Relaxed structures from a DFT study of a vacancy of P in free-standing monolayer phosphorene

They can include metastable forms and reference structures, such as a clean host or a free molecule. Learned potentials proposed many of the starting structures, and made any amorphous part.

A slab (P143, charge +2, net moment 1 μB), relaxed in r2SCAN+rVV10:
143
Lattice="19.7268 0 0 0 27.5215 0 0 0 18" pbc="T T F"
P 18.073 25.598 7.649
P 16.351 26.963 7.584
P 1.601 2.742 7.704
P 18.168 2.698 7.681
P 1.647 11.863 7.715
P 4.935 11.862 7.721
P 8.224 11.859 7.713
P 11.511 11.858 7.711
P 14.799 11.859 7.707
P 18.087 11.86 7.7
P 0.002 13.335 7.686
P 3.29 13.334 7.691
P 6.58 13.332 7.695
P 9.868 13.328 7.695
P 13.154 13.325 7.692
P 16.44 13.33 7.686
P 1.634 16.486 7.712
P 4.915 16.487 7.718
P 8.195 16.49 7.715
P 11.486 16.49 7.707
P 14.782 16.486 7.698
P 18.075 16.484 7.699
P 13.134 17.949 7.724
P 3.273 17.96 7.74
P 6.552 17.963 7.74
P 9.839 17.955 7.736
P 16.428 17.951 7.716
P 19.716 17.956 7.725
P 14.767 21.056 7.748
P 14.694 25.522 7.702
P 14.836 2.681 7.803
P 0 4.256 7.832
P 14.827 7.223 7.843
P 18.097 7.234 7.837
P 0.023 8.693 7.79
P 3.305 8.712 7.806
P 6.607 8.699 7.808
P 9.886 8.685 7.818
P 13.175 8.68 7.807
P 16.456 8.704 7.79
P 1.629 21.097 7.797
P 4.877 21.127 7.82
P 8.159 21.096 7.802
P 11.457 21.054 7.771
P 18.081 21.087 7.76
P 9.823 22.537 7.808
P 13.107 22.509 7.769
P 16.412 22.526 7.762
P 3.236 22.603 7.85
P 19.72 22.567 7.813
P 11.451 25.638 7.831
P 13.125 27.066 7.78
P 19.478 27.284 7.847
P 11.525 2.685 7.919
P 13.178 4.146 7.886
P 16.499 4.124 7.869
P 1.679 7.23 7.913
P 4.946 7.244 7.931
P 8.242 7.22 7.907
P 11.53 7.219 7.875
P 6.527 22.582 7.852
P 8.174 25.659 7.898
P 9.831 27.122 7.901
P 9.869 4.144 8.001
P 4.845 25.732 7.959
P 6.549 27.146 8.027
P 3.231 27.262 8.04
P 8.209 2.697 8.077
P 6.579 4.191 8.122
P 1.485 25.915 8.093
P 5.038 2.609 8.222
P 3.258 3.767 8.735
P 18.508 1.267 9.422
P 16.548 0.239 9.66
P 14.956 1.783 9.849
P 0.008 9.609 9.848
P 1.645 11.082 9.823
P 4.944 11.084 9.829
P 8.238 11.077 9.82
P 11.526 11.063 9.817
P 14.809 11.065 9.813
P 18.091 11.073 9.806
P 3.28 14.166 9.779
P 6.569 14.165 9.783
P 9.857 14.17 9.782
P 13.147 14.172 9.777
P 16.436 14.168 9.774
P 19.719 14.166 9.775
P 1.636 15.634 9.792
P 4.924 15.633 9.797
P 8.21 15.633 9.794
P 11.501 15.632 9.787
P 14.791 15.632 9.781
P 18.077 15.636 9.782
P 3.261 18.749 9.846
P 9.83 18.75 9.84
P 6.54 18.757 9.845
P 13.132 18.751 9.825
P 16.424 18.754 9.817
P 19.703 18.752 9.827
P 14.777 20.217 9.834
P 18.063 20.225 9.839
P 16.413 23.351 9.85
P 14.753 24.791 9.825
P 18.029 24.848 9.789
P 13.267 0.339 9.886
P 2.005 2.34 9.884
P 18.09 6.449 9.948
P 3.296 9.625 9.86
P 6.59 9.619 9.861
P 9.88 9.606 9.871
P 13.17 9.599 9.865
P 16.453 9.6 9.854
P 1.619 20.221 9.867
P 4.895 20.228 9.883
P 8.186 20.22 9.873
P 11.48 20.208 9.853
P 9.838 23.318 9.916
P 13.124 23.314 9.87
P 19.656 23.372 9.912
P 11.485 24.781 9.914
P 9.958 0.361 10.016
P 11.623 1.816 9.989
P 16.485 4.935 9.967
P 0.021 4.993 9.98
P 13.198 4.967 9.98
P 14.849 6.421 9.951
P 8.285 6.517 10.048
P 11.57 6.457 9.992
P 3.203 23.392 9.961
P 6.523 23.359 9.962
P 4.87 24.836 10.013
P 8.201 24.794 9.97
P 3.278 0.515 10.13
P 9.906 5.011 10.074
P 1.589 6.577 10.056
P 5.006 6.647 10.083
P 1.551 24.863 10.073
P 6.701 0.278 10.172
P 8.303 1.813 10.153
P 6.598 5.094 10.182
P 5.093 1.768 10.301
P 3.33 5.304 10.416

A slab (P143, charge +2, net moment 1 μB), relaxed in r2SCAN+rVV10:
143
Lattice="19.7268 0 0 0 27.5215 0 0 0 18" pbc="T T F"
P 3.392 26.901 7.717
P 1.539 2.66 7.765
P 1.67 25.536 7.832
P 4.851 2.675 7.899
P 19.655 4.159 7.939
P 5.053 25.47 7.881
P 6.614 27.026 7.907
P 8.157 2.685 7.971
P 11.452 2.698 8.039
P 3.183 4.107 7.983
P 6.503 4.143 7.971
P 9.802 4.154 8.012
P 13.089 4.169 8.039
P 16.362 4.17 8.014
P 1.612 7.271 8.006
P 4.88 7.263 8
P 8.172 7.268 8.01
P 11.463 7.277 8.015
P 14.758 7.276 8.025
P 18.048 7.267 8.013
P 3.251 8.742 8.006
P 6.526 8.728 8.01
P 9.815 8.737 8.008
P 13.111 8.741 8.012
P 16.408 8.738 8.019
P 19.693 8.734 8.014
P 1.632 11.875 8.018
P 4.919 11.879 8.018
P 8.205 11.879 8.017
P 11.495 11.876 8.019
P 14.786 11.873 8.021
P 18.074 11.873 8.021
P 3.276 13.345 8.024
P 6.564 13.346 8.024
P 9.853 13.341 8.026
P 13.144 13.338 8.028
P 16.431 13.34 8.027
P 19.717 13.343 8.025
P 1.655 16.478 8.043
P 4.948 16.479 8.042
P 8.243 16.482 8.048
P 3.302 17.944 8.049
P 4.976 21.033 8.039
P 3.33 22.502 8.026
P 6.633 22.489 8.032
P 8.296 25.608 7.998
P 9.911 27.1 8.019
P 0.273 27.232 7.957
P 14.728 2.701 8.08
P 18.016 2.701 8.145
P 11.534 16.485 8.055
P 14.815 16.483 8.056
P 18.096 16.481 8.052
P 0.013 17.948 8.057
P 6.596 17.943 8.054
P 9.89 17.946 8.066
P 13.178 17.951 8.069
P 16.457 17.951 8.07
P 8.287 21.04 8.062
P 1.657 21.067 8.053
P 11.581 21.085 8.086
P 14.862 21.12 8.105
P 18.106 21.083 8.085
P 0.018 22.546 8.069
P 9.919 22.524 8.065
P 13.211 22.568 8.101
P 16.503 22.59 8.101
P 11.589 25.668 8.066
P 14.922 25.76 8.134
P 13.211 27.162 8.102
P 16.534 27.286 8.208
P 18.249 25.907 8.26
P 1.22 1.23 9.506
P 3.196 0.214 9.773
P 4.77 1.772 9.945
P 6.476 0.35 9.992
P 19.707 4.943 10.045
P 4.991 24.811 10.028
P 1.715 24.861 9.993
P 9.799 0.41 10.105
P 8.11 1.837 10.055
P 11.428 1.894 10.141
P 3.218 4.92 10.084
P 6.51 4.947 10.071
P 9.802 4.98 10.104
P 13.094 5.008 10.127
P 16.384 4.987 10.107
P 1.607 6.424 10.092
P 4.859 6.397 10.082
P 8.145 6.427 10.096
P 18.062 6.417 10.1
P 11.44 6.458 10.11
P 14.748 6.467 10.122
P 3.264 9.568 10.1
P 6.543 9.566 10.101
P 9.832 9.57 10.1
P 13.124 9.571 10.104
P 16.419 9.568 10.11
P 19.705 9.566 10.105
P 1.622 11.035 10.106
P 4.906 11.037 10.105
P 8.188 11.032 10.103
P 11.479 11.033 10.106
P 14.773 11.033 10.11
P 18.064 11.035 10.11
P 0.004 14.163 10.121
P 3.289 14.167 10.119
P 6.577 14.169 10.119
P 9.867 14.165 10.121
P 13.156 14.16 10.123
P 16.444 14.16 10.123
P 1.647 15.634 10.129
P 4.934 15.634 10.128
P 8.225 15.631 10.132
P 11.515 15.626 10.136
P 14.801 15.625 10.138
P 18.088 15.629 10.135
P 3.311 18.769 10.142
P 6.605 18.765 10.149
P 1.671 20.241 10.146
P 4.961 20.232 10.14
P 6.627 23.342 10.113
P 0.077 23.401 10.15
P 3.333 23.367 10.096
P 9.918 23.371 10.15
P 8.261 24.819 10.106
P 13.111 0.464 10.19
P 14.715 1.974 10.211
P 0.028 18.77 10.152
P 9.906 18.767 10.162
P 13.195 18.78 10.165
P 16.471 18.77 10.168
P 8.257 20.226 10.157
P 11.548 20.238 10.171
P 14.838 20.247 10.183
P 18.114 20.239 10.171
P 13.224 23.415 10.186
P 16.532 23.446 10.192
P 11.553 24.851 10.161
P 14.87 24.89 10.206
P 16.446 0.602 10.283
P 18.053 2.113 10.272
P 18.193 24.909 10.27

A slab (P143, charge +2, net moment 1 μB), relaxed in r2SCAN+rVV10:
143
Lattice="19.7268 0 0 0 27.5215 0 0 0 18" pbc="T T F"
P 18.048 25.57 7.393
P 1.635 16.462 7.532
P 4.915 16.466 7.537
P 8.194 16.471 7.533
P 11.485 16.468 7.525
P 14.782 16.46 7.518
P 18.075 16.458 7.519
P 3.274 17.938 7.522
P 6.551 17.943 7.522
P 9.839 17.934 7.518
P 13.135 17.926 7.506
P 16.428 17.927 7.498
P 19.717 17.932 7.506
P 11.452 21.048 7.508
P 14.762 21.044 7.485
P 1.641 21.09 7.527
P 8.157 21.1 7.543
P 18.079 21.075 7.488
P 13.105 22.503 7.512
P 16.407 22.517 7.502
P 19.723 22.554 7.54
P 14.681 25.555 7.538
P 16.358 26.982 7.526
P 14.801 11.85 7.643
P 8.222 11.853 7.646
P 11.507 11.855 7.643
P 0.003 13.319 7.598
P 3.289 13.32 7.601
P 6.579 13.325 7.597
P 9.864 13.322 7.593
P 13.154 13.315 7.592
P 16.444 13.319 7.593
P 4.881 21.13 7.561
P 9.824 22.538 7.556
P 3.241 22.607 7.591
P 6.528 22.591 7.602
P 19.469 27.252 7.609
P 1.647 11.848 7.67
P 18.088 11.846 7.655
P 4.938 11.854 7.664
P 11.454 25.685 7.689
P 13.13 27.11 7.718
P 0.023 8.689 7.85
P 3.318 8.71 7.842
P 6.599 8.68 7.84
P 9.873 8.678 7.827
P 13.155 8.717 7.786
P 16.478 8.699 7.824
P 8.181 25.712 7.755
P 4.847 25.817 7.828
P 9.842 27.168 7.84
P 14.842 2.647 7.948
P 11.53 7.232 7.898
P 14.81 7.256 7.874
P 1.524 25.94 7.872
P 11.545 2.703 8.009
P 16.538 4.047 8.004
P 13.214 4.141 8.007
P 1.685 7.242 8.049
P 4.943 7.229 8.01
P 8.237 7.21 7.968
P 18.111 7.218 7.967
P 6.568 27.204 7.968
P 3.231 27.336 8.021
P 1.543 2.693 8.094
P 9.879 4.152 8.099
P 8.213 2.713 8.165
P 6.574 4.198 8.261
P 19.699 4.211 8.301
P 5.02 2.631 8.372
P 3.242 3.748 9.008
P 18.117 2.946 9.186
P 18.645 0.841 9.497
P 18.041 24.796 9.516
P 1.636 15.673 9.637
P 4.925 15.672 9.64
P 8.21 15.672 9.636
P 11.5 15.666 9.629
P 14.79 15.669 9.624
P 18.076 15.673 9.627
P 3.262 18.766 9.612
P 6.539 18.775 9.612
P 9.829 18.766 9.606
P 13.131 18.764 9.593
P 16.425 18.766 9.582
P 19.705 18.768 9.591
P 1.621 20.235 9.606
P 4.895 20.243 9.63
P 8.186 20.234 9.618
P 11.48 20.219 9.596
P 14.777 20.226 9.578
P 18.064 20.238 9.576
P 13.12 23.259 9.629
P 16.418 23.309 9.601
P 19.668 23.329 9.648
P 14.747 24.733 9.626
P 16.537 0.024 9.686
P 3.282 14.206 9.665
P 6.57 14.205 9.665
P 9.855 14.209 9.66
P 13.147 14.207 9.657
P 16.435 14.205 9.659
P 19.72 14.205 9.663
P 6.521 23.328 9.725
P 9.837 23.278 9.679
P 3.198 23.374 9.712
P 11.488 24.729 9.73
P 13.162 9.65 9.835
P 1.653 11.135 9.801
P 4.955 11.14 9.794
P 8.24 11.12 9.773
P 11.52 11.112 9.768
P 14.802 11.114 9.769
P 18.084 11.126 9.785
P 1.54 24.837 9.828
P 4.872 24.803 9.825
P 8.205 24.751 9.784
P 13.271 0.246 9.873
P 14.999 1.65 9.944
P 0.008 9.669 9.871
P 3.309 9.684 9.868
P 6.592 9.668 9.863
P 9.879 9.653 9.857
P 16.447 9.652 9.859
P 9.977 0.304 9.991
P 11.649 1.749 10.041
P 11.567 6.504 10.031
P 14.808 6.551 9.996
P 6.742 0.203 10.147
P 13.209 5.039 10.078
P 16.413 5.038 10.066
P 18.055 6.529 10.109
P 8.296 6.551 10.123
P 3.322 0.407 10.189
P 8.329 1.752 10.203
P 2.09 2.272 10.217
P 9.919 5.051 10.159
P 5.026 6.682 10.179
P 1.65 6.766 10.231
P 6.613 5.127 10.306
P 0.087 5.183 10.335
P 5.13 1.663 10.395
P 3.319 5.41 10.607

A slab (P143, charge +1), relaxed in r2SCAN+rVV10:
143
Lattice="19.7268 0 0 0 27.5215 0 0 0 18" pbc="T T F"
P 16.346 26.972 7.538
P 14.691 25.524 7.649
P 18.068 25.604 7.594
P 18.166 2.719 7.676
P 1.595 2.767 7.697
P 14.765 21.036 7.743
P 13.106 22.496 7.741
P 16.409 22.513 7.736
P 13.125 27.077 7.733
P 14.832 2.699 7.789
P -0.001 13.327 7.848
P 3.29 13.327 7.85
P 1.633 16.46 7.818
P 4.916 16.461 7.823
P 8.198 16.461 7.821
P 11.487 16.458 7.816
P 14.78 16.454 7.808
P 18.071 16.456 7.808
P 3.273 17.932 7.807
P 6.555 17.934 7.806
P 9.841 17.929 7.804
P 13.134 17.925 7.794
P 16.425 17.925 7.787
P 19.714 17.928 7.794
P 11.457 21.031 7.763
P 1.627 21.081 7.787
P 4.878 21.111 7.809
P 8.161 21.077 7.792
P 18.077 21.07 7.754
P 9.825 22.522 7.776
P 3.236 22.586 7.813
P 6.529 22.566 7.816
P 19.717 22.551 7.78
P 11.453 25.639 7.773
P 8.177 25.663 7.835
P 9.834 27.131 7.848
P 19.471 27.291 7.792
P 11.525 2.701 7.903
P 16.497 4.142 7.888
P 13.176 4.173 7.897
P 19.723 4.276 7.861
P 14.825 7.243 7.939
P 18.094 7.256 7.938
P 0.022 8.712 7.922
P 3.304 8.731 7.937
P 6.608 8.721 7.935
P 9.888 8.713 7.947
P 13.176 8.708 7.939
P 16.454 8.728 7.923
P 11.513 11.849 7.884
P 1.646 11.86 7.882
P 4.936 11.859 7.887
P 8.228 11.854 7.882
P 14.797 11.851 7.88
P 18.084 11.856 7.871
P 6.582 13.325 7.854
P 9.871 13.324 7.857
P 13.153 13.322 7.856
P 16.437 13.324 7.85
P 4.845 25.738 7.894
P 9.87 4.166 8.012
P 1.677 7.249 8.014
P 8.246 7.242 8.002
P 11.532 7.241 7.968
P 4.947 7.266 8.029
P 1.482 25.925 8.029
P 6.552 27.152 7.968
P 3.231 27.27 7.983
P 8.209 2.716 8.062
P 6.581 4.212 8.14
P 5.038 2.63 8.205
P 3.256 3.775 8.74
P 18.509 1.254 9.386
P 16.542 0.231 9.62
P 18.028 24.857 9.733
P 13.264 0.328 9.845
P 14.951 1.779 9.818
P 14.774 20.245 9.845
P 18.061 20.251 9.848
P 13.121 23.319 9.829
P 16.411 23.362 9.811
P 14.749 24.801 9.772
P 2.006 2.325 9.864
P 3.281 14.184 9.925
P 6.57 14.182 9.931
P 9.859 14.184 9.933
P 13.146 14.185 9.931
P 16.433 14.184 9.927
P 19.718 14.184 9.925
P 1.635 15.652 9.914
P 4.925 15.651 9.918
P 8.212 15.653 9.917
P 11.501 15.655 9.914
P 14.789 15.655 9.908
P 18.075 15.655 9.907
P 3.261 18.778 9.888
P 6.541 18.784 9.887
P 9.832 18.773 9.885
P 13.131 18.773 9.872
P 16.421 18.778 9.864
P 19.702 18.78 9.872
P 1.618 20.247 9.874
P 8.188 20.247 9.88
P 11.48 20.238 9.862
P 4.896 20.253 9.889
P 9.839 23.326 9.872
P 3.202 23.406 9.911
P 6.524 23.372 9.912
P 19.655 23.386 9.866
P 4.87 24.847 9.948
P 8.203 24.804 9.907
P 11.485 24.794 9.858
P 9.958 0.348 9.969
P 11.62 1.81 9.958
P 13.197 4.933 10.013
P 16.482 4.902 10.005
P 0.018 4.965 10.024
P 14.847 6.392 10.026
P 18.085 6.418 10.027
P 0.008 9.596 9.994
P 3.296 9.612 10.004
P 6.591 9.605 10.002
P 9.881 9.588 10.016
P 13.17 9.579 10.012
P 16.452 9.584 10.001
P 1.645 11.069 9.985
P 4.945 11.071 9.99
P 8.24 11.065 9.985
P 11.527 11.054 9.987
P 14.808 11.055 9.983
P 18.089 11.06 9.972
P 1.549 24.876 10.01
P 6.701 0.265 10.119
P 3.281 0.501 10.08
P 8.303 1.799 10.121
P 9.909 4.977 10.106
P 11.571 6.43 10.064
P 1.588 6.544 10.14
P 8.291 6.489 10.123
P 6.602 5.063 10.221
P 5.008 6.616 10.163
P 5.094 1.751 10.267
P 3.333 5.265 10.462

A slab (P143, charge +1), relaxed in r2SCAN+rVV10:
143
Lattice="19.7268 0 0 0 27.5215 0 0 0 18" pbc="T T F"
P 1.534 2.546 7.527
P 3.256 8.686 7.747
P 1.638 11.862 7.712
P 4.925 11.864 7.712
P 8.209 11.861 7.72
P 11.502 11.858 7.732
P 14.793 11.855 7.731
P 18.078 11.859 7.722
P 3.281 13.335 7.701
P 6.57 13.337 7.708
P 9.858 13.331 7.721
P 13.15 13.328 7.724
P 16.435 13.33 7.717
P 19.721 13.333 7.706
P 1.653 16.508 7.72
P 4.944 16.506 7.722
P 8.235 16.507 7.739
P 11.528 16.499 7.749
P 14.815 16.506 7.749
P 18.096 16.506 7.735
P 3.299 17.978 7.74
P 6.542 4.109 7.845
P 1.619 7.212 7.803
P 4.888 7.207 7.776
P 8.19 7.231 7.8
P 11.476 7.242 7.816
P 14.775 7.225 7.831
P 18.068 7.209 7.81
P 6.532 8.684 7.758
P 9.83 8.713 7.764
P 13.133 8.703 7.78
P 16.428 8.685 7.78
P 19.706 8.683 7.76
P 0.011 17.98 7.753
P 6.589 17.979 7.758
P 9.886 17.972 7.783
P 13.171 17.976 7.785
P 16.457 17.981 7.776
P 4.951 21.141 7.816
P 1.632 21.187 7.812
P 3.305 22.628 7.821
P 5.144 25.503 7.792
P 3.599 27.047 7.779
P 4.908 2.608 7.858
P 8.198 2.646 7.914
P 3.177 3.97 7.856
P 19.672 4.017 7.881
P 9.83 4.131 7.91
P 13.105 4.147 7.94
P 16.391 4.087 7.923
P 8.284 21.089 7.86
P 11.567 21.124 7.908
P 14.844 21.164 7.91
P 18.108 21.188 7.877
P 6.641 22.559 7.897
P 0.003 22.684 7.941
P 1.573 26.155 7.935
P 6.688 27.075 7.905
P 18.011 2.58 8.019
P 11.473 2.667 7.999
P 9.915 22.579 7.953
P 13.193 22.613 8.011
P 16.474 22.657 8.004
P 8.342 25.633 8.007
P 14.723 2.658 8.069
P 11.617 25.663 8.129
P 9.96 27.113 8.064
P 13.241 27.145 8.209
P 14.908 25.697 8.271
P 16.454 27.264 8.41
P 18.339 26.169 8.76
P 1.377 0.646 8.983
P 3.272 9.57 9.816
P 6.545 9.567 9.827
P 9.839 9.577 9.836
P 13.137 9.577 9.849
P 16.435 9.572 9.846
P 19.717 9.572 9.827
P 1.633 11.038 9.803
P 4.91 11.043 9.804
P 8.19 11.039 9.812
P 11.489 11.044 9.826
P 14.789 11.04 9.826
P 18.078 11.042 9.816
P 0.009 14.172 9.791
P 3.29 14.174 9.786
P 6.573 14.173 9.794
P 9.863 14.168 9.806
P 13.16 14.163 9.81
P 16.45 14.167 9.803
P 1.649 15.643 9.795
P 4.932 15.644 9.797
P 8.22 15.639 9.812
P 11.515 15.631 9.821
P 14.805 15.633 9.821
P 18.093 15.638 9.808
P 3.296 18.784 9.837
P 3.408 0.2 9.89
P 0.004 4.929 9.946
P 3.215 4.901 9.915
P 6.536 4.961 9.918
P 1.621 6.414 9.908
P 4.856 6.379 9.869
P 18.094 6.413 9.915
P 8.156 6.467 9.911
P 11.452 6.505 9.936
P 14.777 6.479 9.949
P 9.888 18.734 9.896
P 13.189 18.744 9.897
P 0.037 18.782 9.854
P 6.576 18.77 9.861
P 16.483 18.761 9.885
P 8.246 20.21 9.921
P 18.12 20.24 9.918
P 1.667 20.263 9.868
P 4.938 20.25 9.879
P 3.287 23.464 9.899
P 5.017 24.818 9.912
P 6.524 0.395 10.009
P 4.863 1.892 9.975
P 8.154 1.885 10.031
P 9.816 5.017 9.976
P 13.099 5.041 9.998
P 16.414 4.99 9.975
P 11.536 20.204 9.957
P 14.832 20.216 9.951
P 6.616 23.303 10.013
P 1.675 24.969 9.969
P 9.827 0.441 10.133
P 11.432 1.951 10.135
P 9.895 23.307 10.083
P 0.118 23.413 10.064
P 8.258 24.783 10.089
P 19.289 0.139 10.209
P 18.07 1.986 10.199
P 14.661 2.097 10.245
P 13.182 23.298 10.155
P 16.481 23.277 10.164
P 11.542 24.779 10.191
P 13.108 0.52 10.273
P 14.842 24.757 10.301
P 16.315 0.662 10.438
P 18.111 24.722 10.473

A slab (P143, charge +1, net moment 2 μB), relaxed in r2SCAN+rVV10:
143
Lattice="19.7268 0 0 0 27.5215 0 0 0 18" pbc="T T F"
P 3.394 26.916 7.704
P 1.538 2.677 7.802
P 1.672 25.548 7.806
P 4.854 2.693 7.923
P 5.054 25.479 7.851
P 6.614 27.038 7.889
P 0.276 27.243 7.948
P 8.159 2.704 7.991
P 3.182 4.124 8.036
P 6.505 4.165 8.015
P 19.656 4.175 7.999
P 4.975 21.023 8.018
P 8.288 21.027 8.038
P 1.657 21.058 8.035
P 0.019 22.54 8.044
P 3.329 22.495 7.997
P 6.634 22.481 7.996
P 9.92 22.515 8.029
P 8.296 25.615 7.964
P 11.59 25.671 8.034
P 9.912 27.108 7.996
P 11.456 2.718 8.062
P 14.73 2.72 8.107
P 9.804 4.174 8.058
P 13.092 4.191 8.092
P 16.366 4.191 8.071
P 1.613 7.282 8.11
P 4.88 7.274 8.097
P 8.173 7.281 8.105
P 11.465 7.29 8.115
P 14.76 7.287 8.131
P 18.05 7.278 8.122
P 6.526 8.74 8.122
P 16.41 8.749 8.141
P 19.694 8.745 8.135
P 3.252 8.754 8.122
P 9.817 8.75 8.121
P 13.113 8.754 8.128
P 1.633 11.868 8.138
P 4.92 11.872 8.132
P 8.206 11.872 8.131
P 11.497 11.869 8.136
P 14.788 11.865 8.144
P 18.074 11.865 8.144
P 3.276 13.338 8.129
P 6.565 13.34 8.126
P 9.855 13.335 8.13
P 13.146 13.332 8.136
P 16.432 13.333 8.138
P 19.717 13.336 8.135
P 1.655 16.459 8.103
P 4.948 16.459 8.098
P 8.244 16.462 8.104
P 11.536 16.465 8.113
P 14.816 16.463 8.118
P 18.096 16.461 8.115
P 0.013 17.93 8.092
P 3.302 17.927 8.08
P 6.597 17.925 8.082
P 9.892 17.928 8.095
P 13.179 17.933 8.101
P 16.458 17.933 8.105
P 11.583 21.074 8.066
P 14.864 21.11 8.089
P 18.106 21.075 8.071
P 13.213 22.561 8.07
P 16.504 22.584 8.076
P 14.921 25.76 8.106
P 13.212 27.167 8.081
P 18.016 2.716 8.18
P 18.25 25.913 8.233
P 16.532 27.291 8.19
P 1.219 1.218 9.52
P 3.202 0.204 9.77
P 6.48 0.338 9.982
P 4.775 1.765 9.953
P 4.995 24.809 9.993
P 1.717 24.86 9.962
P 9.801 0.394 10.089
P 8.114 1.826 10.059
P 11.429 1.879 10.148
P 3.22 4.901 10.148
P 6.512 4.928 10.129
P 19.71 4.927 10.115
P 8.257 20.245 10.142
P 1.673 20.258 10.136
P 4.962 20.251 10.127
P 6.629 23.337 10.072
P 0.079 23.402 10.12
P 3.335 23.367 10.063
P 9.917 23.368 10.11
P 8.261 24.817 10.067
P 11.552 24.849 10.124
P 13.111 0.446 10.176
P 14.715 1.955 10.223
P 9.802 4.963 10.163
P 13.093 4.992 10.193
P 16.384 4.972 10.175
P 1.611 6.408 10.183
P 4.861 6.381 10.166
P 8.145 6.412 10.178
P 11.438 6.444 10.197
P 18.063 6.402 10.195
P 14.748 6.454 10.215
P 3.267 9.567 10.218
P 6.545 9.565 10.216
P 9.832 9.569 10.216
P 13.124 9.569 10.223
P 16.42 9.567 10.234
P 19.707 9.565 10.228
P 1.624 11.037 10.227
P 4.908 11.04 10.221
P 8.189 11.035 10.218
P 11.479 11.035 10.224
P 14.773 11.035 10.233
P 18.066 11.037 10.234
P 0.006 14.18 10.219
P 3.291 14.183 10.213
P 6.578 14.184 10.21
P 9.867 14.181 10.213
P 13.156 14.176 10.22
P 16.445 14.177 10.223
P 11.515 15.645 10.207
P 14.802 15.644 10.213
P 18.089 15.648 10.211
P 1.649 15.652 10.201
P 4.936 15.654 10.196
P 8.226 15.65 10.2
P 0.03 18.788 10.17
P 3.313 18.786 10.156
P 6.606 18.781 10.16
P 9.906 18.784 10.174
P 13.195 18.797 10.18
P 16.471 18.788 10.186
P 11.548 20.256 10.16
P 14.839 20.265 10.177
P 18.115 20.257 10.165
P 13.222 23.411 10.151
P 16.532 23.446 10.162
P 14.867 24.89 10.175
P 18.194 24.91 10.238
P 16.442 0.577 10.274
P 18.046 2.09 10.296

A slab (P143, charge +1), relaxed in r2SCAN+rVV10:
143
Lattice="19.7268 0 0 0 27.5215 0 0 0 18" pbc="T T F"
P 1.541 2.637 7.692
P 3.398 26.864 7.667
P 4.849 2.674 7.797
P 19.653 4.131 7.832
P 1.659 25.525 7.848
P 8.143 2.682 7.862
P 11.429 2.691 7.922
P 3.172 4.101 7.883
P 6.495 4.15 7.862
P 9.784 4.158 7.89
P 13.065 4.168 7.889
P 16.329 4.168 7.857
P 5.054 25.432 7.873
P 6.619 26.991 7.855
P 14.7 2.69 7.961
P 1.605 7.3 7.965
P 4.874 7.295 7.951
P 8.167 7.304 7.953
P 11.456 7.32 7.953
P 14.752 7.306 7.976
P 18.039 7.296 7.971
P 3.242 8.773 8.005
P 6.519 8.765 8.002
P 9.807 8.783 8.003
P 13.113 8.778 8.025
P 16.401 8.765 8.026
P 19.684 8.757 8.022
P 8.305 25.575 7.99
P 9.916 27.077 7.982
P 0.275 27.234 7.983
P 17.992 2.713 8.088
P 1.627 11.881 8.097
P 4.916 11.886 8.087
P 8.202 11.885 8.086
P 11.493 11.878 8.098
P 14.781 11.874 8.108
P 18.068 11.876 8.107
P 3.271 13.35 8.107
P 9.852 13.348 8.109
P 13.141 13.342 8.119
P 16.426 13.34 8.119
P 19.711 13.344 8.115
P 6.561 13.355 8.104
P 1.652 16.472 8.122
P 4.946 16.47 8.115
P 8.243 16.471 8.119
P 11.535 16.472 8.131
P 14.814 16.474 8.138
P 18.093 16.474 8.136
P 0.011 17.94 8.126
P 3.3 17.937 8.111
P 6.597 17.936 8.112
P 9.892 17.938 8.124
P 13.178 17.945 8.136
P 16.455 17.944 8.141
P 4.977 21.031 8.076
P 8.295 21.034 8.096
P 1.654 21.069 8.1
P 11.587 21.084 8.13
P 18.104 21.09 8.142
P 3.33 22.501 8.065
P 6.639 22.486 8.064
P 9.925 22.526 8.102
P 0.017 22.55 8.122
P 11.599 25.645 8.076
P 13.214 27.153 8.091
P 14.868 21.126 8.162
P 13.216 22.573 8.152
P 16.505 22.599 8.164
P 14.945 25.777 8.182
P 18.243 25.926 8.313
P 16.54 27.312 8.282
P 1.26 1.259 9.474
P 3.227 0.225 9.701
P 4.785 1.788 9.847
P 6.484 0.366 9.92
P 19.701 4.914 9.943
P 9.8 0.439 10.043
P 8.107 1.86 9.953
P 11.414 1.939 10.041
P 3.216 4.903 9.987
P 6.506 4.931 9.968
P 16.378 4.923 9.967
P 9.794 4.962 9.988
P 13.075 4.974 9.988
P 1.597 6.395 10.029
P 4.855 6.382 10.01
P 8.141 6.414 10.016
P 11.435 6.437 10.02
P 18.046 6.361 10.03
P 5 24.82 10.032
P 1.725 24.877 10.017
P 14.687 2.053 10.101
P 14.744 6.411 10.051
P 3.263 9.541 10.118
P 6.539 9.536 10.115
P 9.823 9.539 10.119
P 13.113 9.541 10.134
P 16.413 9.533 10.135
P 19.702 9.536 10.131
P 6.634 23.349 10.135
P 3.34 23.379 10.126
P 8.264 24.835 10.113
P 13.106 0.52 10.15
P 18.13 2.124 10.181
P 1.619 11.004 10.169
P 4.904 11.012 10.159
P 8.181 11.009 10.157
P 11.469 11.009 10.171
P 14.768 11.001 10.18
P 18.059 11.002 10.18
P 0.003 14.166 10.21
P 3.289 14.169 10.203
P 6.576 14.17 10.2
P 9.864 14.165 10.205
P 13.151 14.161 10.214
P 16.44 14.162 10.215
P 1.646 15.637 10.21
P 4.934 15.64 10.203
P 8.224 15.638 10.206
P 11.511 15.633 10.216
P 14.797 15.629 10.222
P 18.085 15.631 10.22
P 0.03 18.78 10.212
P 3.315 18.778 10.195
P 6.608 18.771 10.198
P 9.905 18.773 10.211
P 13.192 18.785 10.224
P 16.469 18.779 10.232
P 1.674 20.25 10.195
P 4.965 20.242 10.181
P 8.259 20.237 10.197
P 11.547 20.248 10.219
P 18.114 20.247 10.228
P 14.835 20.255 10.24
P 0.085 23.418 10.195
P 9.92 23.381 10.18
P 13.222 23.426 10.229
P 16.535 23.463 10.25
P 11.553 24.871 10.184
P 16.442 0.727 10.333
P 14.868 24.904 10.253
P 18.2 24.926 10.322
